Relaxed structures from a DFT study of Zn substituting for Si at the Σ11 (113)[1-10] symmetric tilt grain boundary in fluorite CoSi2

They can include metastable forms and reference structures, such as a clean host or a free molecule. Learned potentials proposed many of the starting structures, and made any amorphous part.

A bicrystal and its third vector (Co60Si119Zn), relaxed in r2SCAN:
180
Lattice="9.3966 6.233 0.0006 -5.638 6.233 -0.0002 0.0013 0.0004 24.1824" pbc="T T T"
Si -1.753 3.026 0.038
Si 1.755 2.994 0.038
Si 3.635 9.228 0.038
Si 0.125 9.259 0.036
Si -3.772 4.715 1.104
Si 3.744 4.717 1.103
Si 0.012 4.781 1.134
Si 1.893 11.014 1.134
Si -1.89 6.44 1.384
Si 5.628 6.441 1.385
Si 0.01 0.152 1.491
Si 1.89 6.384 1.489
Co -1.872 4.108 2.033
Co 5.645 4.108 2.031
Co 1.87 4.042 2.053
Co 3.751 10.276 2.055
Si 1.882 1.765 2.292
Si -0.001 8.03 2.286
Si 3.764 7.998 2.294
Si 7.517 8.031 2.29
Si -0.011 3.491 3.292
Si 3.768 3.486 3.273
Si 1.868 9.722 3.288
Si 5.649 9.722 3.282
Co -0.002 1.214 3.485
Co -1.874 7.441 3.453
Co 1.877 7.446 3.482
Co 5.644 7.442 3.456
Si 1.873 5.194 4.045
Si 3.761 11.427 4.048
Si -1.879 5.2 4.056
Si 5.639 5.201 4.053
Si -3.751 6.88 4.731
Si -0.004 6.889 4.742
Si 3.767 6.879 4.73
Si 7.513 6.891 4.754
Co 3.753 4.627 5.24
Co -3.757 4.63 5.255
Co -0.002 4.636 5.261
Co 1.883 10.867 5.252
Si -1.876 8.556 5.548
Si -0.006 2.331 5.557
Si 1.874 8.563 5.554
Si 5.641 8.555 5.558
Si 5.635 4.046 6.418
Si -1.88 4.066 6.45
Si 1.882 4.057 6.434
Si 3.76 10.292 6.437
Co 1.878 1.75 6.733
Co 3.755 7.98 6.731
Co 0 7.984 6.763
Co 7.518 8.001 6.77
Si 3.746 5.734 7.243
Si 7.525 5.743 7.249
Si -3.768 5.74 7.253
Si 0.013 5.737 7.255
Si 0.002 1.198 7.956
Si -1.883 7.436 7.958
Si 1.885 7.423 7.958
Si 5.632 7.424 7.983
Co 5.634 5.145 8.418
Co -1.873 5.208 8.505
Co 1.877 5.175 8.515
Co 3.755 11.421 8.516
Si -1.882 2.913 8.742
Si 1.887 2.862 8.684
Si -0.002 9.121 8.74
Si 3.76 9.105 8.676
Si -3.678 4.642 9.704
Si -0.077 4.622 9.69
Si 3.851 4.615 9.71
Si 1.791 10.871 9.693
Co 0.021 2.332 10.003
Co -1.905 8.519 10.023
Co 1.921 8.568 10.005
Co 5.616 8.624 9.989
Si -0.041 0.06 10.507
Si 1.861 6.29 10.502
Si -1.864 6.163 10.617
Zn 5.659 6.102 10.685
Co 1.869 4.009 10.771
Co 3.763 10.257 10.776
Si 3.798 7.762 10.933
Si 7.49 7.935 10.945
Si 1.874 1.554 10.957
Si 0.014 7.957 10.962
Co 0.062 5.648 12.024
Si 0.103 3.248 12.125
Si 3.616 3.225 12.13
Co -3.813 5.605 12.076
Co 7.694 5.622 12.131
Si 2.04 9.473 12.135
Si 5.512 9.452 12.121
Co 3.594 5.576 12.151
Si 1.867 1.478 13.227
Si 3.742 7.696 13.22
Si 0.015 7.773 13.195
Si 7.538 7.755 13.193
Si 5.649 6.021 13.446
Si -1.871 6.045 13.48
Si 1.847 6.108 13.616
Si 3.774 12.34 13.624
Co -1.886 8.375 14.127
Co 5.632 8.372 14.119
Co 0.012 2.215 14.154
Co 1.888 8.44 14.158
Si -3.754 4.447 14.379
Si -0.005 4.489 14.385
Si 3.75 4.46 14.383
Si 1.888 10.728 14.382
Si -1.892 2.759 15.367
Si 1.895 2.764 15.392
Si -0.013 9.001 15.37
Si 3.774 8.99 15.385
Co 5.632 5.044 15.547
Co -1.885 5.042 15.551
Co 1.872 5.037 15.601
Co 3.776 11.266 15.602
Si 0.004 1.056 16.144
Si -1.879 7.284 16.149
Si 1.884 7.29 16.148
Si 5.639 7.283 16.144
Si -0.014 5.607 16.83
Si 3.764 5.589 16.842
Si 7.511 5.602 16.818
Si -3.746 5.591 16.852
Co -0.001 7.86 17.346
Co 7.517 7.855 17.346
Co 1.884 1.613 17.359
Co 3.764 7.843 17.359
Si -1.882 3.925 17.645
Si 5.635 3.932 17.643
Si 1.886 3.918 17.661
Si 3.77 10.147 17.659
Si 0 2.195 18.529
Si -1.876 8.423 18.541
Si 1.88 8.429 18.529
Si 5.642 8.421 18.54
Co -0.001 4.504 18.83
Co 1.882 10.737 18.825
Co -3.752 4.486 18.872
Co 3.763 4.488 18.868
Si 0.01 6.748 19.341
Si 7.528 6.745 19.34
Si -3.763 6.742 19.35
Si 3.754 6.742 19.351
Si -1.871 5.057 20.059
Si 1.875 5.058 20.052
Si 5.648 5.056 20.054
Si 3.756 11.289 20.051
Co 0.001 1.072 20.605
Co -1.875 7.294 20.604
Co 1.881 7.306 20.605
Co 5.644 7.292 20.604
Si -0.006 3.387 20.774
Si 3.768 3.351 20.839
Si 1.874 9.621 20.772
Si 5.647 9.582 20.842
Si 1.952 1.624 21.778
Si -0.077 7.88 21.797
Si 3.832 7.857 21.778
Si 7.441 7.879 21.798
Co 1.85 3.907 22.096
Co -1.851 3.958 22.114
Co 5.667 3.959 22.112
Co 3.73 10.14 22.096
Si 1.905 6.186 22.583
Si 3.785 12.419 22.584
Si -1.888 6.327 22.705
Si 5.63 6.328 22.706
Co -0.001 2.228 22.872
Co 1.878 8.461 22.873
Si -3.764 4.527 23.054
Si 3.754 4.527 23.053
Si 0.002 4.694 23.051
Si 1.882 10.927 23.052
Co -3.83 6.824 24.109
Co 3.687 6.825 24.108
Co 0.061 6.886 24.159
Co 7.579 6.887 24.16

A bicrystal and its third vector (Co30Si59Zn), relaxed in r2SCAN:
90
Lattice="7.5173 0 0.0006 1.8793 6.233 -0.0007 0.002 -0.0032 24.1994" pbc="T T T"
Si 1.757 2.99 0.037
Si 5.763 3.02 0.037
Si 3.744 4.709 1.103
Si 7.529 4.774 1.133
Si 3.747 0.202 1.386
Si 7.528 0.145 1.491
Co 5.644 4.101 2.032
Co 1.869 4.037 2.052
Si 1.883 1.76 2.293
Si 5.637 1.79 2.289
Si 3.767 3.482 3.278
Si 7.506 3.484 3.29
Co 3.763 1.203 3.455
Co 7.516 1.208 3.485
Si 1.877 5.191 4.044
Si 5.639 5.195 4.054
Si 1.887 0.641 4.735
Si 5.633 0.651 4.748
Co 3.754 4.624 5.244
Co 7.521 4.63 5.253
Si 3.762 2.318 5.557
Si 7.514 2.327 5.556
Si 5.635 4.045 6.423
Si 1.881 4.055 6.437
Co 1.876 1.746 6.735
Co 5.642 1.753 6.764
Si 3.746 5.732 7.249
Si 7.533 5.735 7.251
Si 3.757 1.195 7.98
Si 7.52 1.188 7.958
Co 5.644 5.158 8.419
Co 1.873 5.178 8.522
Si 1.883 2.866 8.684
Si 5.643 2.895 8.742
Si 3.85 4.645 9.706
Si 7.426 4.626 9.699
Co 7.551 2.316 10.012
Co 3.741 2.382 9.998
Si 7.482 0.047 10.52
Zn 5.668 6.104 10.695
Co 1.874 4.005 10.774
Si 1.915 1.519 10.936
Si 5.62 1.697 10.952
Si 3.614 3.21 12.133
Si 7.664 3.222 12.142
Co 7.689 5.602 12.149
Co 3.596 5.577 12.169
Si 1.867 1.461 13.23
Si 5.66 1.519 13.202
Si 5.651 6.011 13.462
Si 1.874 6.105 13.671
Co 3.754 2.129 14.132
Co 7.531 2.2 14.177
Si 3.755 4.444 14.396
Si 7.527 4.483 14.398
Si 1.901 2.749 15.403
Si 5.625 2.751 15.379
Co 1.888 5.019 15.637
Co 5.634 5.03 15.562
Si 3.761 1.038 16.156
Si 7.523 1.043 16.164
Si 7.506 5.592 16.84
Si 3.775 5.576 16.866
Co 1.888 1.596 17.375
Co 5.638 1.613 17.359
Si 1.89 3.897 17.684
Si 5.637 3.916 17.658
Si 7.52 2.182 18.543
Si 3.765 2.177 18.555
Co 7.518 4.491 18.845
Co 3.767 4.473 18.889
Si 1.876 0.495 19.367
Si 5.649 0.501 19.354
Si 1.878 5.044 20.066
Si 5.649 5.044 20.072
Co 3.765 1.047 20.62
Co 7.519 1.06 20.622
Si 7.512 3.374 20.789
Si 3.77 3.335 20.857
Si 1.955 1.61 21.795
Si 5.562 1.633 21.813
Co 1.852 3.893 22.111
Co 5.669 3.945 22.13
Si 1.907 6.173 22.598
Si 3.751 0.08 22.721
Co 7.518 2.214 22.89
Si 3.755 4.513 23.07
Si 7.521 4.68 23.067
Co 1.81 0.578 24.123
Co 5.701 0.638 24.177
